Relaxed surfaces of NaAgF4 (I4/mcm)

Miller indices refer to the conventional cell with roughly a = 5.5 Å, c = 10.6 Å. A slab's termination, or an adsorbate's site, needn't be the most stable one. Unless it was free, the lattice is the bulk crystal's, which may come from another functional.

A (102) slab (12 Ag, 48 F and 12 Na atoms), relaxed in r2SCAN:
72
Lattice="5.4977 0 0 0 15.1753 0 0 0 27.5805" pbc="T T F"
F 1.81 6.982 7.452
F 3.688 14.57 7.452
F 3.697 5.582 8.865
F 1.801 13.17 8.865
Ag 2.754 7.249 9.049
Ag 2.743 14.837 9.049
Na 2.845 3.533 9.2
Na 2.652 11.12 9.2
F 3.633 1.375 9.278
F 1.015 4.873 9.343
F 1.865 8.963 9.278
F 4.483 12.461 9.343
F 4.532 3.549 10.719
F 3.804 7.55 10.661
F 0.966 11.137 10.719
F 1.694 15.138 10.661
Ag 0.024 5.199 10.939
Ag 5.474 12.787 10.939
Na 5.378 1.363 11.014
Na 0.119 8.951 11.014
F 1.732 2.955 11.188
F 1.05 6.822 11.183
F 3.765 10.543 11.188
F 4.448 14.41 11.183
F 3.685 1.56 12.592
F 4.521 5.469 12.569
F 1.812 9.147 12.592
F 0.976 13.057 12.569
Ag 2.708 3.203 12.834
Na 2.795 7.007 12.819
Ag 2.789 10.79 12.834
Na 2.702 14.595 12.819
F 0.94 1.018 13.11
F 1.743 4.847 13.096
F 4.558 8.605 13.11
F 3.754 12.435 13.096
F 3.689 3.441 14.471
F 1.006 7.199 14.484
F 1.809 11.029 14.471
F 4.492 14.787 14.484
Ag 5.457 1.256 14.746
Ag 0.041 8.844 14.746
Na 5.451 5.04 14.761
Na 0.046 12.627 14.761
F 0.937 2.899 14.989
F 3.725 6.578 15.012
F 4.561 10.487 14.989
F 1.772 14.165 15.012
F 4.481 1.504 16.392
F 1.699 5.225 16.397
F 1.017 9.091 16.392
F 3.799 12.812 16.397
Na 2.629 3.096 16.567
Ag 2.725 6.847 16.641
Na 2.868 10.684 16.567
Ag 2.773 14.435 16.641
F 1.783 0.91 16.861
F 4.442 4.496 16.92
F 3.714 8.497 16.861
F 1.055 12.084 16.92
F 1.734 7.173 18.237
F 3.764 14.761 18.237
F 0.884 3.084 18.302
F 4.613 10.671 18.302
Na 0.097 0.926 18.38
Na 5.401 8.514 18.38
Ag 5.492 4.798 18.531
Ag 0.005 12.385 18.531
F 4.549 6.465 18.716
F 0.948 14.052 18.716
F 0.939 5.065 20.129
F 4.559 12.652 20.129
